Relaxed structures from a DFT study of an adlayer of Cp on Al-terminated γ-TiAl(110)

They can include metastable forms and reference structures, such as a clean host or a free molecule. Learned potentials proposed many of the starting structures, and made any amorphous part.

A slab (Al64C10H10Ti48), relaxed in rev-vdW-DF2 with the first 64 atoms held:
132
Lattice="13.8647 0 0 -4.3372 13.1689 0 0 0 27.5" pbc="T T F"
Al 5.795 0.823 6
Al 12.727 0.823 6
Al 3.519 2.469 6
Al 10.452 2.469 6
Al 1.244 4.115 6
Al 8.177 4.115 6
Al -1.031 5.761 6
Al 5.901 5.761 6
Al 3.626 7.407 6
Al 10.559 7.407 6
Al 1.351 9.054 6
Al 8.283 9.054 6
Al -0.924 10.7 6
Al 6.008 10.7 6
Al -3.2 12.346 6
Al 3.733 12.346 6
Ti 3.466 0 7.404
Ti 10.399 0 7.404
Ti 1.191 1.646 7.404
Ti 8.123 1.646 7.404
Ti -1.084 3.292 7.404
Ti 5.848 3.292 7.404
Ti 3.573 4.938 7.404
Ti 10.505 4.938 7.404
Ti 1.298 6.584 7.404
Ti 8.23 6.584 7.404
Ti -0.978 8.23 7.404
Ti 5.955 8.23 7.404
Ti -3.253 9.877 7.404
Ti 3.679 9.877 7.404
Ti 1.404 11.523 7.404
Ti 8.337 11.523 7.404
Al 5.795 0.823 8.808
Al 12.727 0.823 8.808
Al 3.519 2.469 8.808
Al 10.452 2.469 8.808
Al 1.244 4.115 8.808
Al 8.177 4.115 8.808
Al -1.031 5.761 8.808
Al 5.901 5.761 8.808
Al 3.626 7.407 8.808
Al 10.559 7.407 8.808
Al 1.351 9.054 8.808
Al 8.283 9.054 8.808
Al -0.924 10.7 8.808
Al 6.008 10.7 8.808
Al -3.2 12.346 8.808
Al 3.733 12.346 8.808
Ti 3.466 0 10.212
Ti 10.399 0 10.212
Ti 1.191 1.646 10.212
Ti 8.123 1.646 10.212
Ti -1.084 3.292 10.212
Ti 5.848 3.292 10.212
Ti 3.573 4.938 10.212
Ti 10.505 4.938 10.212
Ti 1.298 6.584 10.212
Ti 8.23 6.584 10.212
Ti -0.978 8.23 10.212
Ti 5.955 8.23 10.212
Ti -3.253 9.877 10.212
Ti 3.679 9.877 10.212
Ti 1.404 11.523 10.212
Ti 8.337 11.523 10.212
Al 5.797 0.822 11.624
Al 12.738 0.815 11.643
Al 3.527 2.469 11.627
Al 10.463 2.462 11.628
Al 1.242 4.122 11.627
Al 8.175 4.117 11.624
Al -1.032 5.763 11.624
Al 5.893 5.767 11.634
Al 3.634 7.401 11.633
Al 10.56 7.405 11.624
Al 8.286 9.047 11.627
Al 1.353 9.052 11.624
Al -0.935 10.707 11.628
Al 6.001 10.7 11.626
Al 3.73 12.347 11.624
Al -3.21 12.354 11.643
Ti 3.469 0.024 13.05
Ti 8.14 1.659 13.032
Ti -1.063 3.301 13.049
Ti 5.846 3.287 13.034
Ti 10.498 4.919 13.032
Ti 1.293 6.579 13.037
Ti 8.235 6.59 13.037
Ti -0.97 8.25 13.032
Ti 3.682 9.882 13.034
Ti 10.59 9.867 13.049
Ti 1.387 11.509 13.032
Ti 6.059 13.145 13.05
Ti 1.24 1.713 13.094
Ti 3.545 4.902 13.067
Ti 5.982 8.267 13.067
Ti 8.287 11.455 13.094
Al 5.813 0.811 14.334
Al 12.74 0.814 14.344
Al -1.047 5.775 14.335
Al 5.898 5.762 14.348
Al 3.629 7.407 14.348
Al 10.574 7.394 14.335
Al -3.213 12.355 14.344
Al 3.715 12.358 14.334
Al 10.47 2.457 14.356
Al 8.17 4.12 14.355
Al 1.358 9.049 14.355
Al -0.942 10.711 14.356
Al 3.55 2.462 14.545
Al 1.224 4.135 14.549
Al 8.303 9.033 14.549
Al 5.978 10.707 14.546
H 3.554 5.132 16.724
H 5.962 8.047 16.723
C 3.517 2.899 16.816
C 1.565 4.115 16.841
C 2.98 4.212 16.788
C 6.543 8.963 16.787
C 7.959 9.048 16.84
C 6.017 10.28 16.817
C 2.415 1.984 16.944
C 7.126 11.185 16.946
H 2.5 0.901 17.007
H 0.223 2.32 17.026
C 1.231 2.724 16.958
H 4.569 2.66 16.973
H 0.891 4.951 17.032
H 8.626 8.207 17.03
C 8.304 10.437 16.959
H 4.967 10.526 16.977
H 9.315 10.832 17.027
H 7.05 12.269 17.01

A slab (Al64C15H15Ti48), relaxed in rev-vdW-DF2 with the first 64 atoms held:
142
Lattice="13.8647 0 0 -4.3372 13.1689 0 0 0 27.5" pbc="T T F"
Al 5.795 0.823 6
Al 12.727 0.823 6
Al 3.519 2.469 6
Al 10.452 2.469 6
Al 1.244 4.115 6
Al 8.177 4.115 6
Al -1.031 5.761 6
Al 5.901 5.761 6
Al 3.626 7.407 6
Al 10.559 7.407 6
Al 1.351 9.054 6
Al 8.283 9.054 6
Al -0.924 10.7 6
Al 6.008 10.7 6
Al -3.2 12.346 6
Al 3.733 12.346 6
Ti 3.466 0 7.404
Ti 10.399 0 7.404
Ti 1.191 1.646 7.404
Ti 8.123 1.646 7.404
Ti -1.084 3.292 7.404
Ti 5.848 3.292 7.404
Ti 3.573 4.938 7.404
Ti 10.505 4.938 7.404
Ti 1.298 6.584 7.404
Ti 8.23 6.584 7.404
Ti -0.978 8.23 7.404
Ti 5.955 8.23 7.404
Ti -3.253 9.877 7.404
Ti 3.679 9.877 7.404
Ti 1.404 11.523 7.404
Ti 8.337 11.523 7.404
Al 5.795 0.823 8.808
Al 12.727 0.823 8.808
Al 3.519 2.469 8.808
Al 10.452 2.469 8.808
Al 1.244 4.115 8.808
Al 8.177 4.115 8.808
Al -1.031 5.761 8.808
Al 5.901 5.761 8.808
Al 3.626 7.407 8.808
Al 10.559 7.407 8.808
Al 1.351 9.054 8.808
Al 8.283 9.054 8.808
Al -0.924 10.7 8.808
Al 6.008 10.7 8.808
Al -3.2 12.346 8.808
Al 3.733 12.346 8.808
Ti 3.466 0 10.212
Ti 10.399 0 10.212
Ti 1.191 1.646 10.212
Ti 8.123 1.646 10.212
Ti -1.084 3.292 10.212
Ti 5.848 3.292 10.212
Ti 3.573 4.938 10.212
Ti 10.505 4.938 10.212
Ti 1.298 6.584 10.212
Ti 8.23 6.584 10.212
Ti -0.978 8.23 10.212
Ti 5.955 8.23 10.212
Ti -3.253 9.877 10.212
Ti 3.679 9.877 10.212
Ti 1.404 11.523 10.212
Ti 8.337 11.523 10.212
Al 5.799 0.822 11.637
Al 12.727 0.809 11.628
Al 3.525 2.467 11.628
Al 10.458 2.46 11.626
Al 1.241 4.12 11.628
Al 8.173 4.122 11.625
Al -1.033 5.765 11.637
Al 5.902 5.772 11.624
Al 3.637 7.411 11.624
Al 10.575 7.397 11.63
Al 8.294 9.044 11.622
Al 1.358 9.053 11.625
Al -0.935 10.703 11.626
Al 5.996 10.707 11.622
Al -3.213 12.341 11.628
Al 3.718 12.358 11.63
Ti 1.201 1.659 13.036
Ti 5.864 3.314 13.046
Ti 12.774 3.271 13.038
Ti 3.566 4.928 13.034
Ti 1.314 6.606 13.046
Ti 8.243 6.585 13.025
Ti 5.989 8.276 13.042
Ti 3.677 9.889 13.025
Ti 10.612 9.864 13.043
Ti -0.889 13.156 13.039
Ti 6.05 13.165 13.043
Ti 8.161 1.711 13.08
Ti 10.483 4.888 13.057
Ti -0.928 8.286 13.081
Ti 1.363 11.485 13.058
Ti 8.286 11.452 13.065
Al 5.792 0.824 14.34
Al 12.73 0.783 14.324
Al -1.029 5.758 14.341
Al 5.902 5.795 14.328
Al 3.658 7.418 14.328
Al 10.586 7.385 14.325
Al -3.238 12.336 14.324
Al 3.704 12.365 14.325
Al 3.531 2.464 14.356
Al 1.236 4.124 14.356
Al 10.471 2.435 14.536
Al 8.156 4.138 14.535
Al 1.381 9.043 14.534
Al 8.314 9.033 14.525
Al -0.962 10.706 14.536
Al 5.98 10.722 14.524
H 10.631 4.999 16.698
H 5.89 8.137 16.687
H 1.397 11.687 16.706
C 10.373 2.78 16.826
C 9.968 4.14 16.774
C 8.55 4.184 16.818
C 6.524 9.016 16.767
C 7.943 9.016 16.818
C 1.32 9.453 16.814
C 6.079 10.362 16.818
C -0.609 10.705 16.83
C 0.808 10.776 16.777
H 9.159 0.897 17.038
C 9.186 1.982 16.965
H 11.395 2.445 17.006
H 7.037 2.532 17.032
C 8.08 2.833 16.961
H 7.959 5.085 16.988
H 0.268 7.475 17.018
H 8.558 8.133 16.994
C 0.203 8.559 16.951
H -1.982 8.932 17.03
H 2.367 9.195 16.978
C -0.968 9.32 16.96
C 8.37 10.38 16.97
H 5.046 10.668 16.993
H 9.402 10.714 17.047
C 7.239 11.196 16.97
H -1.266 11.556 17.015
H 7.232 12.282 17.047

A slab (Al64C15H15Ti48), relaxed in rev-vdW-DF2 with the first 64 atoms held:
142
Lattice="13.8647 0 0 -4.3372 13.1689 0 0 0 27.5" pbc="T T F"
Al 5.795 0.823 6
Al 12.727 0.823 6
Al 3.519 2.469 6
Al 10.452 2.469 6
Al 1.244 4.115 6
Al 8.177 4.115 6
Al -1.031 5.761 6
Al 5.901 5.761 6
Al 3.626 7.407 6
Al 10.559 7.407 6
Al 1.351 9.054 6
Al 8.283 9.054 6
Al -0.924 10.7 6
Al 6.008 10.7 6
Al -3.2 12.346 6
Al 3.733 12.346 6
Ti 3.466 0 7.404
Ti 10.399 0 7.404
Ti 1.191 1.646 7.404
Ti 8.123 1.646 7.404
Ti -1.084 3.292 7.404
Ti 5.848 3.292 7.404
Ti 3.573 4.938 7.404
Ti 10.505 4.938 7.404
Ti 1.298 6.584 7.404
Ti 8.23 6.584 7.404
Ti -0.978 8.23 7.404
Ti 5.955 8.23 7.404
Ti -3.253 9.877 7.404
Ti 3.679 9.877 7.404
Ti 1.404 11.523 7.404
Ti 8.337 11.523 7.404
Al 5.795 0.823 8.808
Al 12.727 0.823 8.808
Al 3.519 2.469 8.808
Al 10.452 2.469 8.808
Al 1.244 4.115 8.808
Al 8.177 4.115 8.808
Al -1.031 5.761 8.808
Al 5.901 5.761 8.808
Al 3.626 7.407 8.808
Al 10.559 7.407 8.808
Al 1.351 9.054 8.808
Al 8.283 9.054 8.808
Al -0.924 10.7 8.808
Al 6.008 10.7 8.808
Al -3.2 12.346 8.808
Al 3.733 12.346 8.808
Ti 3.466 0 10.212
Ti 10.399 0 10.212
Ti 1.191 1.646 10.212
Ti 8.123 1.646 10.212
Ti -1.084 3.292 10.212
Ti 5.848 3.292 10.212
Ti 3.573 4.938 10.212
Ti 10.505 4.938 10.212
Ti 1.298 6.584 10.212
Ti 8.23 6.584 10.212
Ti -0.978 8.23 10.212
Ti 5.955 8.23 10.212
Ti -3.253 9.877 10.212
Ti 3.679 9.877 10.212
Ti 1.404 11.523 10.212
Ti 8.337 11.523 10.212
Al 5.792 0.827 11.636
Al 12.728 0.833 11.624
Al 3.536 2.459 11.631
Al 10.462 2.472 11.624
Al 1.256 4.105 11.623
Al 8.184 4.113 11.625
Al -1.044 5.769 11.623
Al 5.891 5.765 11.626
Al 3.613 7.403 11.628
Al 10.544 7.419 11.631
Al 1.351 9.039 11.628
Al 8.288 9.052 11.637
Al -0.917 10.691 11.626
Al 6.014 10.698 11.627
Al -3.203 12.352 11.625
Al 3.73 12.35 11.627
Ti 1.204 1.645 13.027
Ti 8.138 1.665 13.044
Ti -1.051 3.337 13.042
Ti 3.574 4.928 13.044
Ti 10.501 4.949 13.027
Ti -0.987 8.227 13.044
Ti 5.938 8.219 13.036
Ti 3.69 9.89 13.036
Ti 1.4 11.503 13.036
Ti 8.352 11.542 13.046
Ti 6.055 13.158 13.035
Ti 5.898 3.348 13.08
Ti 1.247 6.513 13.065
Ti 8.191 6.545 13.058
Ti -3.214 9.941 13.081
Ti -0.895 13.118 13.058
Al 5.796 0.82 14.34
Al 12.728 0.856 14.328
Al 3.547 2.448 14.324
Al 10.484 2.479 14.328
Al 3.588 7.397 14.324
Al 10.531 7.427 14.324
Al 1.355 9.013 14.323
Al 8.281 9.052 14.342
Al 6.02 10.694 14.356
Al 3.725 12.354 14.356
Al 1.276 4.095 14.524
Al 8.202 4.096 14.536
Al -1.059 5.783 14.525
Al 5.868 5.772 14.533
Al -0.901 10.67 14.533
Al -3.221 12.366 14.536
H 3.479 0.156 16.704
H 12.738 3.182 16.683
H 8.423 6.595 16.705
C -0.503 4.069 16.765
C 0.915 4.087 16.82
C 8.057 4.39 16.837
C -0.966 5.41 16.815
C 7.72 5.768 16.776
C 6.306 5.882 16.805
C -0.94 11.093 16.809
C -2.868 12.347 16.832
C -1.452 12.417 16.776
C 5.77 4.555 16.945
C -2.058 10.201 16.947
H 0.809 0.026 17.02
H 6.755 2.568 17.036
H 1.54 3.211 16.997
C 6.833 3.651 16.963
H 9.057 3.999 17.03
H 4.713 4.303 17.013
C 1.324 5.456 16.973
H 11.862 5.702 16.988
C 0.184 6.258 16.971
H 5.762 6.815 16.958
H 0.165 7.343 17.049
H -1.997 9.117 17.013
H 9.621 10.578 17.032
H 0.109 10.838 16.967
C -3.229 10.963 16.96
H 2.352 5.804 17.052

A slab (Al64C15H15Ti48), relaxed in rev-vdW-DF2 with the first 64 atoms held:
142
Lattice="13.8647 0 0 -4.3372 13.1689 0 0 0 27.5" pbc="T T F"
Al 5.795 0.823 6
Al 12.727 0.823 6
Al 3.519 2.469 6
Al 10.452 2.469 6
Al 1.244 4.115 6
Al 8.177 4.115 6
Al -1.031 5.761 6
Al 5.901 5.761 6
Al 3.626 7.407 6
Al 10.559 7.407 6
Al 1.351 9.054 6
Al 8.283 9.054 6
Al -0.924 10.7 6
Al 6.008 10.7 6
Al -3.2 12.346 6
Al 3.733 12.346 6
Ti 3.466 0 7.404
Ti 10.399 0 7.404
Ti 1.191 1.646 7.404
Ti 8.123 1.646 7.404
Ti -1.084 3.292 7.404
Ti 5.848 3.292 7.404
Ti 3.573 4.938 7.404
Ti 10.505 4.938 7.404
Ti 1.298 6.584 7.404
Ti 8.23 6.584 7.404
Ti -0.978 8.23 7.404
Ti 5.955 8.23 7.404
Ti -3.253 9.877 7.404
Ti 3.679 9.877 7.404
Ti 1.404 11.523 7.404
Ti 8.337 11.523 7.404
Al 5.795 0.823 8.808
Al 12.727 0.823 8.808
Al 3.519 2.469 8.808
Al 10.452 2.469 8.808
Al 1.244 4.115 8.808
Al 8.177 4.115 8.808
Al -1.031 5.761 8.808
Al 5.901 5.761 8.808
Al 3.626 7.407 8.808
Al 10.559 7.407 8.808
Al 1.351 9.054 8.808
Al 8.283 9.054 8.808
Al -0.924 10.7 8.808
Al 6.008 10.7 8.808
Al -3.2 12.346 8.808
Al 3.733 12.346 8.808
Ti 3.466 0 10.212
Ti 10.399 0 10.212
Ti 1.191 1.646 10.212
Ti 8.123 1.646 10.212
Ti -1.084 3.292 10.212
Ti 5.848 3.292 10.212
Ti 3.573 4.938 10.212
Ti 10.505 4.938 10.212
Ti 1.298 6.584 10.212
Ti 8.23 6.584 10.212
Ti -0.978 8.23 10.212
Ti 5.955 8.23 10.212
Ti -3.253 9.877 10.212
Ti 3.679 9.877 10.212
Ti 1.404 11.523 10.212
Ti 8.337 11.523 10.212
Al 5.81 0.811 11.63
Al 12.741 0.828 11.628
Al 3.532 2.462 11.622
Al 10.462 2.466 11.626
Al 1.233 4.125 11.622
Al 8.169 4.116 11.625
Al -1.048 5.772 11.631
Al 5.891 5.758 11.624
Al 3.626 7.396 11.624
Al 10.561 7.404 11.637
Al 1.354 9.047 11.625
Al 8.287 9.049 11.628
Al -0.931 10.709 11.626
Al 6.003 10.701 11.628
Al 3.729 12.347 11.637
Al -3.199 12.36 11.628
Ti 3.478 0.005 13.042
Ti 10.417 0.012 13.037
Ti -1.084 3.304 13.044
Ti 5.852 3.28 13.026
Ti 3.539 4.892 13.042
Ti 1.284 6.584 13.025
Ti 8.215 6.563 13.045
Ti 5.962 8.241 13.034
Ti -3.246 9.898 13.04
Ti 3.664 9.855 13.047
Ti 8.327 11.509 13.036
Ti 1.242 1.718 13.065
Ti 8.164 1.684 13.057
Ti 10.456 4.882 13.081
Ti -0.956 8.283 13.059
Ti 1.367 11.459 13.08
Al 5.823 0.804 14.323
Al 12.766 0.833 14.324
Al -1.058 5.784 14.326
Al 5.869 5.751 14.327
Al 3.626 7.374 14.328
Al 10.556 7.409 14.34
Al 3.737 12.346 14.341
Al -3.203 12.386 14.324
Al 8.292 9.044 14.356
Al 5.997 10.705 14.356
Al 3.548 2.446 14.525
Al 10.488 2.46 14.535
Al 1.215 4.136 14.524
Al 8.149 4.13 14.535
Al 1.369 9.029 14.533
Al -0.941 10.738 14.536
H 8.023 1.562 16.698
H 3.65 5.023 16.688
H -1.199 8.247 16.708
C 8.674 2.429 16.774
C 10.092 2.401 16.817
C 3.452 2.798 16.817
C 8.255 3.784 16.827
C 3.011 4.147 16.768
C 1.593 4.153 16.818
C 0.929 8.932 16.807
C -0.484 9.063 16.778
C -0.803 10.446 16.837
C 1.483 10.251 16.947
H 2.291 0.884 17.046
H 10.688 1.503 16.985
C 2.287 1.969 16.969
H 0.127 2.459 17.047
H 4.483 2.488 16.993
C 1.161 2.79 16.97
C 10.546 3.757 16.959
H 7.23 4.113 17.007
H 11.586 4.072 17.031
C 9.432 4.596 16.965
H 0.981 5.039 16.995
H 9.444 5.681 17.038
H 1.464 7.995 16.962
H 2.543 10.487 17.014
H -1.8 10.845 17.029
C 0.431 11.169 16.963
H 0.525 12.25 17.034

A slab (Al64C15H15Ti48), relaxed in rev-vdW-DF2 with the first 64 atoms held:
142
Lattice="13.8647 0 0 -4.3372 13.1689 0 0 0 27.5" pbc="T T F"
Al 5.795 0.823 6
Al 12.727 0.823 6
Al 3.519 2.469 6
Al 10.452 2.469 6
Al 1.244 4.115 6
Al 8.177 4.115 6
Al -1.031 5.761 6
Al 5.901 5.761 6
Al 3.626 7.407 6
Al 10.559 7.407 6
Al 1.351 9.054 6
Al 8.283 9.054 6
Al -0.924 10.7 6
Al 6.008 10.7 6
Al -3.2 12.346 6
Al 3.733 12.346 6
Ti 3.466 0 7.404
Ti 10.399 0 7.404
Ti 1.191 1.646 7.404
Ti 8.123 1.646 7.404
Ti -1.084 3.292 7.404
Ti 5.848 3.292 7.404
Ti 3.573 4.938 7.404
Ti 10.505 4.938 7.404
Ti 1.298 6.584 7.404
Ti 8.23 6.584 7.404
Ti -0.978 8.23 7.404
Ti 5.955 8.23 7.404
Ti -3.253 9.877 7.404
Ti 3.679 9.877 7.404
Ti 1.404 11.523 7.404
Ti 8.337 11.523 7.404
Al 5.795 0.823 8.808
Al 12.727 0.823 8.808
Al 3.519 2.469 8.808
Al 10.452 2.469 8.808
Al 1.244 4.115 8.808
Al 8.177 4.115 8.808
Al -1.031 5.761 8.808
Al 5.901 5.761 8.808
Al 3.626 7.407 8.808
Al 10.559 7.407 8.808
Al 1.351 9.054 8.808
Al 8.283 9.054 8.808
Al -0.924 10.7 8.808
Al 6.008 10.7 8.808
Al -3.2 12.346 8.808
Al 3.733 12.346 8.808
Ti 3.466 0 10.212
Ti 10.399 0 10.212
Ti 1.191 1.646 10.212
Ti 8.123 1.646 10.212
Ti -1.084 3.292 10.212
Ti 5.848 3.292 10.212
Ti 3.573 4.938 10.212
Ti 10.505 4.938 10.212
Ti 1.298 6.584 10.212
Ti 8.23 6.584 10.212
Ti -0.978 8.23 10.212
Ti 5.955 8.23 10.212
Ti -3.253 9.877 10.212
Ti 3.679 9.877 10.212
Ti 1.404 11.523 10.212
Ti 8.337 11.523 10.212
Al 5.792 0.825 11.637
Al 12.728 0.835 11.624
Al 3.536 2.457 11.629
Al 10.463 2.474 11.624
Al 1.254 4.105 11.621
Al 8.184 4.114 11.625
Al -1.045 5.768 11.622
Al 5.89 5.764 11.626
Al 3.613 7.404 11.628
Al 10.542 7.419 11.631
Al 1.351 9.041 11.629
Al 8.286 9.051 11.637
Al -0.919 10.69 11.626
Al 6.013 10.697 11.628
Al 3.729 12.35 11.628
Al -3.203 12.353 11.625
Ti 1.206 1.644 13.03
Ti 8.14 1.664 13.038
Ti -1.049 3.341 13.04
Ti 3.566 4.924 13.032
Ti 10.496 4.95 13.031
Ti -0.99 8.219 13.034
Ti 5.936 8.211 13.048
Ti 3.691 9.892 13.035
Ti 1.392 11.499 13.048
Ti 8.349 11.545 13.039
Ti 6.056 13.161 13.035
Ti 5.89 3.333 13.059
Ti 1.247 6.516 13.066
Ti 8.178 6.532 13.08
Ti -3.228 9.93 13.06
Ti -0.904 13.104 13.079
Al 5.8 0.823 14.339
Al 12.731 0.861 14.326
Al 3.551 2.453 14.323
Al 10.487 2.485 14.328
Al 3.59 7.402 14.325
Al 10.533 7.433 14.326
Al 1.357 9.019 14.327
Al 8.282 9.057 14.339
Al 6.022 10.696 14.356
Al 3.726 12.358 14.356
Al 1.28 4.101 14.525
Al 8.215 4.115 14.536
Al -1.057 5.786 14.525
Al 5.869 5.773 14.532
Al -0.904 10.674 14.532
Al -3.209 12.389 14.535
H 5.955 3.058 16.711
H 12.758 3.155 16.664
H 10.284 9.986 16.715
C 6.486 4.004 16.777
C -0.496 4.05 16.755
C 0.922 4.088 16.82
C 7.895 4.167 16.84
C 5.889 5.291 16.8
C -0.979 5.384 16.811
C -1.411 10.523 16.793
C -2.811 10.752 16.777
C -3.033 12.153 16.846
H 4.825 5.479 16.946
C 6.945 6.256 16.936
H -0.943 9.549 16.931
C -0.765 11.8 16.932
H 2.756 0.69 17.032
H 1.557 3.22 16.998
H 8.606 3.364 17.036
C 1.309 5.462 16.987
C 8.162 5.571 16.959
H 11.844 5.659 16.979
H 9.148 6.025 17.03
C 0.158 6.247 16.983
H 6.811 7.334 17.001
H 0.309 11.963 16.998
H -3.996 12.623 17.047
C -1.752 12.787 16.96
H 2.331 5.825 17.077
H 0.125 7.33 17.071

A slab (Al64C20H20Ti48), relaxed in rev-vdW-DF2 with the first 64 atoms held:
152
Lattice="13.8647 0 0 -4.3372 13.1689 0 0 0 27.5" pbc="T T F"
Al 5.795 0.823 6
Al 12.727 0.823 6
Al 3.519 2.469 6
Al 10.452 2.469 6
Al 1.244 4.115 6
Al 8.177 4.115 6
Al -1.031 5.761 6
Al 5.901 5.761 6
Al 3.626 7.407 6
Al 10.559 7.407 6
Al 1.351 9.054 6
Al 8.283 9.054 6
Al -0.924 10.7 6
Al 6.008 10.7 6
Al -3.2 12.346 6
Al 3.733 12.346 6
Ti 3.466 0 7.404
Ti 10.399 0 7.404
Ti 1.191 1.646 7.404
Ti 8.123 1.646 7.404
Ti -1.084 3.292 7.404
Ti 5.848 3.292 7.404
Ti 3.573 4.938 7.404
Ti 10.505 4.938 7.404
Ti 1.298 6.584 7.404
Ti 8.23 6.584 7.404
Ti -0.978 8.23 7.404
Ti 5.955 8.23 7.404
Ti -3.253 9.877 7.404
Ti 3.679 9.877 7.404
Ti 1.404 11.523 7.404
Ti 8.337 11.523 7.404
Al 5.795 0.823 8.808
Al 12.727 0.823 8.808
Al 3.519 2.469 8.808
Al 10.452 2.469 8.808
Al 1.244 4.115 8.808
Al 8.177 4.115 8.808
Al -1.031 5.761 8.808
Al 5.901 5.761 8.808
Al 3.626 7.407 8.808
Al 10.559 7.407 8.808
Al 1.351 9.054 8.808
Al 8.283 9.054 8.808
Al -0.924 10.7 8.808
Al 6.008 10.7 8.808
Al -3.2 12.346 8.808
Al 3.733 12.346 8.808
Ti 3.466 0 10.212
Ti 10.399 0 10.212
Ti 1.191 1.646 10.212
Ti 8.123 1.646 10.212
Ti -1.084 3.292 10.212
Ti 5.848 3.292 10.212
Ti 3.573 4.938 10.212
Ti 10.505 4.938 10.212
Ti 1.298 6.584 10.212
Ti 8.23 6.584 10.212
Ti -0.978 8.23 10.212
Ti 5.955 8.23 10.212
Ti -3.253 9.877 10.212
Ti 3.679 9.877 10.212
Ti 1.404 11.523 10.212
Ti 8.337 11.523 10.212
Al 5.807 0.815 11.633
Al 12.739 0.815 11.633
Al 3.535 2.463 11.625
Al 10.468 2.463 11.625
Al 1.24 4.122 11.622
Al 8.172 4.122 11.622
Al -1.04 5.768 11.625
Al 5.893 5.768 11.625
Al 3.634 7.401 11.625
Al 10.566 7.401 11.625
Al 1.354 9.046 11.623
Al 8.287 9.046 11.623
Al -0.94 10.707 11.626
Al 5.992 10.707 11.626
Al -3.211 12.354 11.633
Al 3.722 12.354 11.633
Ti 3.468 0.003 13.044
Ti 10.4 0.002 13.045
Ti -1.069 3.292 13.031
Ti 5.864 3.292 13.031
Ti 3.545 4.896 13.046
Ti 10.478 4.896 13.046
Ti 1.296 6.583 13.022
Ti 8.229 6.583 13.023
Ti -0.953 8.275 13.047
Ti 5.979 8.274 13.046
Ti 3.663 9.876 13.035
Ti 10.596 9.876 13.035
Ti 1.246 1.715 13.072
Ti 8.178 1.714 13.072
Ti 1.35 11.455 13.072
Ti 8.282 11.455 13.072
Al 5.821 0.805 14.315
Al 12.753 0.805 14.315
Al -1.046 5.773 14.322
Al 5.886 5.773 14.321
Al 3.64 7.397 14.32
Al 10.572 7.396 14.319
Al -3.225 12.364 14.315
Al 3.708 12.364 14.315
Al 3.556 2.45 14.524
Al 10.488 2.449 14.524
Al 1.217 4.134 14.523
Al 8.149 4.133 14.524
Al 1.371 9.03 14.522
Al 8.305 9.031 14.523
Al -0.959 10.727 14.525
Al 5.973 10.726 14.524
H 3.567 5.102 16.687
H 10.501 5.097 16.685
H -1.178 8.216 16.689
H 5.806 8.183 16.689
C 3.498 2.87 16.804
C 10.428 2.865 16.805
C 1.563 4.113 16.828
C 8.496 4.112 16.827
C 2.979 4.191 16.767
C 9.912 4.187 16.766
C 0.935 8.942 16.803
C -0.48 9.046 16.767
C 6.48 9.033 16.768
C 7.897 8.972 16.809
C -0.824 10.422 16.829
C 6.093 10.398 16.823
H 2.451 0.889 17.027
H 9.377 0.886 17.031
C 2.385 1.973 16.956
C 9.313 1.97 16.958
H 0.201 2.336 17.046
H 7.13 2.338 17.048
H 4.547 2.621 16.966
H 11.477 2.615 16.968
C 1.212 2.728 16.969
C 8.143 2.728 16.97
H 0.9 4.959 17.012
H 7.835 4.96 17.012
H 1.487 8.014 16.959
H 8.475 8.062 16.973
C 1.462 10.271 16.952
C 8.383 10.317 16.957
H 2.516 10.528 17.024
H 9.429 10.606 17.029
H 5.078 10.749 17.009
H -1.828 10.804 17.019
C 0.394 11.168 16.966
C 7.289 11.181 16.965
H 0.468 12.251 17.041
H 7.329 12.266 17.038
